Relaxed structures from a DFT study of the intrinsic stacking fault on (111) in a random fcc Al0.917Ag0.083 alloy

They can include metastable forms and reference structures, such as a clean host or a free molecule. Learned potentials proposed many of the starting structures, and made any amorphous part.

The alloy (Ag6Al66), relaxed in r2SCAN:
72
Lattice="8.5028 -4.9091 0 0 9.8181 0 -1.4171 0.8182 13.9661" pbc="T T T"
Al 5.662 -3.258 1.14
Al 5.67 1.617 1.139
Al 0.013 1.654 1.146
Al 2.827 6.559 1.15
Al 1.436 -0.798 1.164
Al 4.262 -0.82 1.158
Al 7.088 -0.827 1.16
Al 2.848 1.643 1.161
Al 1.428 4.091 1.154
Al 4.252 4.093 1.16
Ag 7.113 4.076 1.16
Al 0.007 6.535 1.166
Al 4.246 -2.45 3.485
Al 7.098 -2.435 3.479
Al 0.013 0.006 3.501
Al 2.832 -0.003 3.482
Al 5.671 0.011 3.477
Al 1.41 2.447 3.475
Al 4.252 2.436 3.471
Al 7.083 2.456 3.499
Al -0.007 4.919 3.482
Al 2.827 4.919 3.472
Ag 5.665 4.931 3.532
Al 1.425 7.361 3.469
Al 7.092 -4.082 5.806
Al 5.665 -1.637 5.802
Al 1.421 0.817 5.805
Al 4.256 0.819 5.803
Al 7.081 0.805 5.803
Al -0.015 3.263 5.799
Ag 2.83 3.278 5.818
Al 5.668 3.257 5.807
Al 1.412 5.736 5.798
Al 4.236 5.741 5.823
Al 0.013 8.178 5.785
Al 2.827 8.18 5.803
Al 4.244 -0.823 8.126
Al 7.075 -0.826 8.104
Al 0 1.639 8.122
Al 2.828 1.624 8.141
Al 5.654 1.612 8.123
Al 1.416 4.089 8.119
Al 4.244 4.09 8.136
Ag 7.074 4.077 8.105
Al 0.007 6.54 8.106
Al 2.839 6.549 8.123
Al 5.662 6.545 8.12
Al 1.419 8.996 8.129
Al 7.085 -2.452 10.439
Al 0.004 0.001 10.432
Al 2.83 0.001 10.448
Al 5.658 0.006 10.448
Al 1.412 2.438 10.447
Al 4.237 2.446 10.439
Al 7.068 2.445 10.429
Ag -0.003 4.914 10.413
Al 2.844 4.908 10.443
Al 1.437 7.357 10.427
Al 4.254 7.358 10.442
Al 5.655 4.917 10.459
Al 7.086 -4.066 12.746
Al 5.657 3.264 12.748
Ag 0.001 8.193 12.725
Al 2.85 -1.636 12.767
Al 5.66 -1.635 12.771
Al 1.427 0.837 12.783
Al 4.25 0.817 12.775
Al 7.063 0.811 12.802
Al 0.002 3.277 12.785
Al 2.837 3.271 12.774
Al 1.438 5.717 12.793
Al 4.262 5.726 12.778

The alloy (Ag6Al66), relaxed in r2SCAN:
72
Lattice="8.5028 -4.9091 0 0 9.8181 0 0 -1.6364 13.9643" pbc="T T T"
Al 7.084 -4.066 1.131
Al 2.849 -1.631 1.137
Al 5.667 -1.628 1.123
Al 1.427 0.838 1.136
Al 4.243 0.819 1.134
Al 7.078 0.815 1.133
Al 0.001 3.288 1.128
Al 2.834 3.281 1.123
Al 5.665 3.282 1.123
Ag 8.498 3.298 1.123
Al 1.422 5.726 1.129
Al 4.264 5.73 1.149
Al 4.244 -2.457 3.474
Al 7.077 -2.46 3.473
Al 0.004 0.015 3.485
Al 2.844 0.008 3.477
Al 5.666 -0.025 3.454
Al 1.41 2.458 3.467
Al 4.233 2.463 3.457
Ag 7.07 2.453 3.534
Al 0.003 4.896 3.483
Al 2.821 4.919 3.474
Al 5.656 4.929 3.485
Al 1.426 7.371 3.481
Al 7.081 -4.09 5.805
Al 2.831 -1.643 5.806
Al 5.675 -1.644 5.798
Al 1.406 0.809 5.813
Ag 4.256 0.821 5.845
Al 7.089 0.794 5.813
Al 0 3.261 5.798
Al 2.829 3.284 5.798
Al 5.652 3.291 5.823
Al 8.5 3.274 5.808
Al 1.425 5.721 5.797
Al 4.242 5.728 5.802
Al 5.668 -3.279 8.123
Al 8.496 -3.284 8.111
Al 1.417 -0.823 8.125
Al 4.252 -0.832 8.143
Al 7.075 -0.839 8.122
Al 2.833 1.638 8.132
Al 5.662 1.641 8.143
Ag 8.496 1.623 8.142
Al 1.419 4.084 8.111
Al 4.252 4.099 8.122
Al 7.082 4.087 8.121
Al 2.839 6.54 8.126
Al 8.498 -4.912 10.448
Al 4.255 -2.459 10.447
Al 7.083 -2.452 10.445
Al 2.836 -0.019 10.446
Al 5.665 -0.006 10.445
Al 8.488 -0.008 10.439
Ag 1.421 2.446 10.435
Al 2.856 4.901 10.426
Al 1.423 7.376 10.444
Al 4.265 2.451 10.451
Al 7.079 2.46 10.467
Al 5.672 4.901 10.452
Ag 1.433 5.733 12.706
Al 7.085 -4.098 12.774
Al 8.495 -1.65 12.776
Al 2.854 -1.616 12.77
Al 5.684 -1.63 12.765
Al 1.415 0.805 12.775
Al 4.27 0.815 12.766
Al 7.093 0.816 12.763
Al 2.848 3.271 12.784
Al 5.664 3.281 12.776
Al 4.256 5.721 12.766
Al 0.001 8.198 12.755

The alloy (Ag6Al66), relaxed in r2SCAN:
72
Lattice="8.5028 -4.9091 0 0 9.8181 0 1.4171 0.8182 13.9597" pbc="T T T"
Al 5.67 -1.631 1.132
Al 8.505 -1.634 1.133
Al 1.434 0.832 1.138
Al 4.259 0.826 1.124
Al 7.082 0.808 1.139
Al 2.841 3.286 1.121
Al 5.667 3.278 1.134
Ag 8.505 3.278 1.094
Al 1.418 5.73 1.118
Al 4.251 5.741 1.135
Al 7.09 5.744 1.118
Al 2.839 8.189 1.131
Al 2.824 1.635 3.45
Al 8.509 -3.243 3.462
Al 4.25 -0.809 3.456
Al 7.087 -0.799 3.46
Al 5.656 1.634 3.459
Al 8.51 1.632 3.451
Al 1.42 4.106 3.457
Al 4.24 4.097 3.451
Ag 7.073 4.126 3.455
Al 2.845 6.547 3.452
Al 5.666 6.577 3.453
Al 1.424 9.005 3.472
Al 5.662 -1.647 5.797
Al 8.494 -1.644 5.795
Al 1.416 0.829 5.798
Al 4.245 0.803 5.793
Al 7.086 0.79 5.808
Al 2.812 3.273 5.8
Al 8.51 3.267 5.792
Al 1.405 5.723 5.798
Al 4.226 5.742 5.81
Al 7.081 5.731 5.806
Al 2.828 8.176 5.792
Ag 5.644 3.257 5.854
Al 8.499 -3.273 8.127
Al 4.26 -0.832 8.125
Al 7.082 -0.83 8.124
Al 2.828 1.633 8.116
Al 5.661 1.613 8.147
Al 8.493 1.621 8.12
Al 1.406 4.09 8.111
Al 4.243 4.089 8.14
Al 7.083 4.084 8.133
Al 2.84 6.534 8.131
Al 5.679 6.541 8.12
Ag 1.413 8.987 8.2
Al 7.086 -2.461 10.446
Al 2.85 0.009 10.447
Al 5.68 -0.006 10.446
Al 8.5 0 10.443
Al 1.411 2.448 10.438
Al 4.259 2.433 10.446
Al 7.084 2.449 10.44
Al 5.68 4.909 10.442
Al 4.277 7.352 10.42
Ag 2.826 4.892 10.473
Al 8.487 4.914 10.48
Al 1.401 7.345 10.459
Ag 2.869 8.185 12.691
Al 5.675 -1.635 12.77
Al 8.5 -1.641 12.769
Al 1.422 0.836 12.754
Al 4.271 0.84 12.772
Al 7.1 0.822 12.77
Al 2.833 3.263 12.788
Al 5.691 3.274 12.767
Al 8.508 3.266 12.763
Al 1.401 5.711 12.795
Al 4.265 5.729 12.783
Al 7.078 5.736 12.783

The alloy (Ag6Al66), relaxed in r2SCAN:
72
Lattice="8.5028 -4.9091 0 0 9.8181 0 -1.4171 0.8182 13.9721" pbc="T T T"
Al 7.09 -4.081 1.119
Al 2.836 -1.624 1.138
Al 5.665 -1.632 1.131
Al 1.419 0.829 1.127
Al 4.248 0.825 1.13
Al 7.076 0.806 1.13
Al 0.001 3.275 1.131
Al 2.838 3.285 1.128
Al 5.673 3.273 1.121
Al 1.415 5.734 1.135
Al 4.256 5.744 1.128
Ag -0.006 8.179 1.113
Al 5.66 -3.251 3.448
Al 2.818 1.632 3.438
Al 5.662 1.623 3.425
Al 1.403 4.108 3.45
Al 4.237 4.107 3.429
Al -0.008 6.546 3.446
Al 1.419 -0.808 3.45
Al 4.237 -0.815 3.454
Al 7.086 -0.801 3.452
Al 0.006 1.656 3.452
Ag 7.055 4.117 3.465
Al 2.841 6.552 3.451
Ag 4.242 2.454 5.744
Al 4.252 -2.444 5.784
Al 7.081 -2.442 5.776
Al 2.812 -0.013 5.787
Al 5.667 -0.003 5.772
Al 1.394 2.449 5.777
Al 7.096 2.437 5.773
Al 0 4.91 5.787
Al 2.828 4.92 5.778
Al 5.658 4.937 5.795
Al 1.419 7.366 5.769
Al -0.008 9.818 5.783
Al 5.668 -3.267 8.132
Al 1.435 -0.828 8.136
Al 4.253 -0.83 8.128
Al 7.073 -0.829 8.103
Al 0.01 1.637 8.118
Al 2.832 1.628 8.139
Al 5.659 1.613 8.129
Al 1.423 4.088 8.114
Al 4.234 4.088 8.147
Al 0.013 6.53 8.122
Al 2.84 6.542 8.111
Ag 7.092 4.069 8.167
Al 7.082 -2.473 10.448
Al 4.259 2.447 10.448
Al 1.437 7.354 10.439
Al 4.25 7.355 10.448
Al 0.013 0.01 10.461
Al 2.844 -0.002 10.451
Al 5.672 -0.005 10.456
Al 1.427 2.434 10.457
Al 7.083 2.442 10.464
Ag -0.013 4.885 10.487
Al 2.841 4.911 10.456
Al 5.663 4.909 10.479
Ag 0.033 8.181 12.744
Al 7.088 -4.086 12.767
Al 5.67 -1.651 12.773
Al 2.842 -1.631 12.774
Al 1.437 0.836 12.776
Al 4.27 0.825 12.773
Al 7.074 0.8 12.807
Al 0.002 3.25 12.79
Al 2.86 3.273 12.776
Al 5.678 3.268 12.767
Al 1.426 5.728 12.793
Al 4.244 5.738 12.783

The alloy (Ag6Al66), relaxed in r2SCAN:
72
Lattice="8.5028 -4.9091 0 0 9.8181 0 0 -1.6364 13.9814" pbc="T T T"
Al 7.096 -4.085 1.123
Al 2.844 -1.629 1.138
Al 5.67 -1.638 1.122
Al 1.423 0.827 1.127
Al 4.249 0.821 1.119
Al 7.078 0.804 1.122
Al 0.008 3.275 1.13
Al 2.842 3.283 1.125
Al 5.672 3.273 1.121
Al 1.418 5.725 1.134
Al 4.26 5.737 1.124
Ag 0.001 8.175 1.151
Al 2.817 1.63 3.435
Al 5.659 1.613 3.419
Al 4.247 4.098 3.432
Al 2.853 6.541 3.448
Al 5.673 -3.263 3.454
Al 1.422 -0.813 3.46
Al 4.244 -0.827 3.455
Al 7.081 -0.799 3.455
Al 8.495 1.641 3.463
Al 0.01 1.666 3.455
Al 1.411 4.11 3.451
Ag 7.064 4.117 3.488
Ag 4.252 2.434 5.732
Al 4.254 -2.459 5.777
Al 7.082 -2.446 5.778
Al 0.004 0.019 5.758
Al 2.829 -0.014 5.776
Al 5.672 -0.001 5.783
Al 8.498 0.005 5.773
Al 7.08 2.443 5.766
Al 1.402 2.452 5.782
Al 2.833 4.918 5.775
Al 5.654 4.923 5.797
Al 1.427 7.355 5.754
Ag 8.491 3.281 8.042
Al 7.07 -4.082 8.102
Al 2.842 -1.637 8.1
Al 5.662 -1.642 8.108
Al 8.494 -1.637 8.085
Al 1.417 0.818 8.106
Al 4.251 0.801 8.124
Al 7.076 0.807 8.117
Al 2.829 3.272 8.104
Al 5.65 3.274 8.121
Al 1.417 5.714 8.107
Al 4.252 5.729 8.112
Al 4.254 -2.451 10.441
Al 7.074 -2.455 10.449
Al 8.486 0.004 10.439
Al 4.263 2.451 10.448
Al 2.85 4.916 10.428
Al 1.417 7.36 10.446
Al 8.496 -4.93 10.456
Al 2.841 -0.02 10.462
Al 5.667 -0.002 10.458
Ag 1.403 2.434 10.495
Al 7.077 2.454 10.475
Al 5.677 4.918 10.466
Al 7.089 -4.099 12.789
Al 2.845 -1.621 12.778
Al 5.678 -1.632 12.776
Al 8.491 -1.647 12.798
Al 1.422 0.806 12.811
Al 4.266 0.82 12.784
Al 7.092 0.81 12.788
Al 2.851 3.268 12.797
Al 5.667 3.277 12.792
Ag 1.448 5.714 12.776
Al 4.264 5.733 12.78
Al 0.011 8.189 12.777

The alloy (Ag6Al66), relaxed in r2SCAN:
72
Lattice="8.5028 -4.9091 0 0 9.8181 0 1.4171 0.8182 13.9575" pbc="T T T"
Al 5.67 -1.638 1.142
Al 8.509 -1.631 1.131
Al 1.421 0.833 1.14
Al 4.25 0.819 1.142
Al 7.082 0.811 1.138
Al 2.841 3.28 1.148
Al 5.676 3.273 1.145
Al 4.26 5.734 1.128
Al 7.088 5.733 1.147
Al 2.844 8.19 1.142
Ag 8.51 3.27 1.167
Al 1.422 5.726 1.157
Al 2.825 1.627 3.448
Al 5.662 1.618 3.439
Al 4.247 4.097 3.44
Al 2.846 6.542 3.446
Al 8.512 -3.247 3.457
Al 4.244 -0.827 3.458
Al 7.085 -0.806 3.459
Al 8.496 1.639 3.473
Al 1.406 4.102 3.464
Ag 7.07 4.114 3.529
Al 5.663 6.548 3.463
Al 1.429 9.01 3.471
Al 1.43 7.362 5.75
Al 7.08 -2.447 5.784
Al 2.827 -0.006 5.788
Al 5.672 0.001 5.78
Al 8.5 -0.005 5.783
Al 1.394 2.449 5.788
Ag 4.241 2.445 5.76
Al 7.078 2.437 5.775
Al 2.829 4.917 5.777
Al 5.648 4.923 5.807
Al 8.503 4.928 5.775
Al 4.242 7.362 5.784
Ag 8.488 3.264 8.036
Al 5.664 -1.639 8.096
Al 8.492 -1.65 8.09
Al 1.414 0.815 8.105
Al 4.257 0.817 8.105
Al 7.079 0.801 8.112
Al 2.833 3.272 8.091
Al 5.658 3.276 8.107
Al 1.415 5.722 8.072
Al 4.243 5.734 8.105
Al 7.07 5.733 8.1
Al 2.83 8.183 8.113
Al 8.495 -3.275 10.434
Al 4.26 -0.82 10.411
Al 7.068 -0.827 10.432
Al 2.842 1.63 10.417
Al 5.668 1.633 10.436
Al 8.491 1.638 10.433
Ag 1.428 4.108 10.387
Al 4.272 4.089 10.432
Al 7.084 4.092 10.442
Al 2.84 6.543 10.414
Al 5.672 6.537 10.42
Al 1.415 9.002 10.432
Al 5.696 -1.628 12.766
Al 8.507 -1.646 12.778
Al 1.416 0.819 12.774
Al 4.269 0.831 12.757
Al 7.098 0.822 12.781
Al 2.842 3.259 12.778
Al 5.679 3.276 12.78
Al 8.5 3.27 12.754
Al 1.419 5.707 12.782
Al 4.264 5.713 12.771
Al 7.083 5.735 12.77
Ag 2.863 8.16 12.762
